Crystal record: Mg3ZnGe8 (R-3m)

Mg3ZnGe8 was built from MgGe2 (R-3m; itself a constructed crystal) by replacing 25% of the Mg by Cd in an ordered pattern, then replacing Cd by Zn.

The geometry is from r2SCAN (our DFT code, 500 eV cutoff) under symmetry constraints. Values from PBEsol (our DFT code), the machine-learned potential MACE-MPA-0 and AM05 (VASP) follow a separate relaxation.

Computing times, on virtual CPUs of a shared Intel Xeon server
Method | k-points | One run
r2SCAN (our DFT code) | 5×5×5 | 90 s on 1 CPU
PBEsol (our DFT code) | 5×5×5 | 63 s on 1 CPU
AM05 (VASP) | 5×5×5 | not given
r2SCAN (our DFT code, second run) | 5×5×5 | 59 s on 1 CPU
HSE06 (our DFT code) | 5×5×5 | 1.7 min on 6 CPUs
HISS (our DFT code) | 5×5×5 | 1.7 min on 6 CPUs
MACE-MPA-0 | n/a | under 1 s on 1 CPU
One run is the wall time to compute the 12-atom cell from scratch, at fixed geometry with those k-points, plus any analysis of its bands, orbitals and charges, which differs between methods.

The density of states is a broadened average over interpolated bands, and can be 20% or more from the value at the Fermi level itself.

data_Mg3ZnGe8
_symmetry_space_group_name_H-M 'R-3m'
_symmetry_Int_Tables_number 166
_cell_length_a 7.846
_cell_length_b 7.846
_cell_length_c 13.86
_cell_angle_alpha 90
_cell_angle_beta 90
_cell_angle_gamma 120
loop_
_atom_site_label
_atom_site_fract_x
_atom_site_fract_y
_atom_site_fract_z
Zn1 0 0 0
Mg1 0 0.5 0
Ge1 0 0 0.2104
Ge2 0.1639 0.3278 0.1251

Property | r2SCAN | PBEsol | MACE-MPA-0 | AM05
Formation energy (eV/atom) | 0.040 | 0.007 | 0.007 | 0.024
Volume per atom (Å³) | 20.52 | 20.34 | 20.91 | 20.49
Bulk modulus (GPa) | n/a | 56 | 53 | n/a
Density of states within 0.4 eV of E_F (states/eV per atom) | 0.20 | 0.26 | n/a | 0.26
Shear modulus (GPa) | n/a | 25 | 16 | n/a
Debye temperature from elasticity (K) | n/a | 277 | 223 | n/a
Highest phonon at Γ (cm⁻¹) | 283 | 279 | 223 | n/a

It has no band gap in r2SCAN. It has none in HSE06 or HISS either. VdW-DF2 in the program VASP disagrees on the volume per atom, giving 23.62 Å³.

At 0 K, r2SCAN finds it unstable, with imaginary vibration at the zone centre (down to 66i cm⁻¹). In r2SCAN it is unstable against its elements.